Relaxed structures from a DFT study of the intrinsic stacking fault on (111) in Cu (Fm-3m)

They can include metastable forms and reference structures, such as a clean host or a free molecule. Learned potentials proposed many of the starting structures, and made any amorphous part.

The alloy (Cu72), relaxed in r2SCAN:
72
Lattice="7.5852 -4.3793 0 0 8.7586 0 -1.2642 0.7299 12.4069" pbc="T T T"
Cu 5.056 -2.919 1.047
Cu 1.263 -0.729 1.047
Cu 3.792 -0.729 1.047
Cu 6.32 -0.729 1.047
Cu -0.001 1.46 1.047
Cu 2.528 1.46 1.047
Cu 5.056 1.46 1.047
Cu 1.263 3.65 1.047
Cu 3.792 3.65 1.047
Cu 6.32 3.65 1.047
Cu -0.001 5.84 1.047
Cu 2.528 5.84 1.047
Cu 3.792 -2.189 3.115
Cu 6.32 -2.189 3.115
Cu -0.001 0 3.115
Cu 2.528 0 3.115
Cu 5.056 0 3.115
Cu 1.263 2.19 3.115
Cu 3.792 2.19 3.115
Cu 6.32 2.19 3.115
Cu -0.001 4.38 3.115
Cu 2.528 4.38 3.115
Cu 5.056 4.38 3.115
Cu 1.263 6.569 3.115
Cu 6.321 -3.649 5.18
Cu 2.528 -1.46 5.18
Cu 5.057 -1.46 5.18
Cu 1.264 0.73 5.18
Cu 3.792 0.73 5.18
Cu 6.321 0.73 5.18
Cu 0 2.92 5.18
Cu 2.528 2.92 5.18
Cu 5.057 2.92 5.18
Cu 1.264 5.109 5.18
Cu 3.792 5.109 5.18
Cu 0 7.299 5.18
Cu 5.057 -2.92 7.246
Cu 1.264 -0.73 7.246
Cu 3.793 -0.73 7.246
Cu 6.321 -0.73 7.246
Cu 0 1.46 7.246
Cu 2.529 1.46 7.246
Cu 5.057 1.46 7.246
Cu 1.264 3.649 7.246
Cu 3.793 3.649 7.246
Cu 6.321 3.649 7.246
Cu 0 5.839 7.246
Cu 2.529 5.839 7.246
Cu 3.793 -2.19 9.311
Cu 6.322 -2.19 9.311
Cu 0.001 0 9.311
Cu 2.529 0 9.311
Cu 5.058 0 9.311
Cu 1.265 2.189 9.311
Cu 3.793 2.189 9.311
Cu 6.322 2.189 9.311
Cu 0.001 4.379 9.311
Cu 2.529 4.379 9.311
Cu 5.058 4.379 9.311
Cu 1.265 6.569 9.311
Cu 6.322 -3.65 11.379
Cu 2.529 -1.46 11.379
Cu 5.058 -1.46 11.379
Cu 1.265 0.729 11.379
Cu 3.793 0.729 11.379
Cu 6.322 0.729 11.379
Cu 0.001 2.919 11.379
Cu 2.529 2.919 11.379
Cu 5.058 2.919 11.379
Cu 1.265 5.109 11.379
Cu 3.793 5.109 11.379
Cu 0.001 7.298 11.379
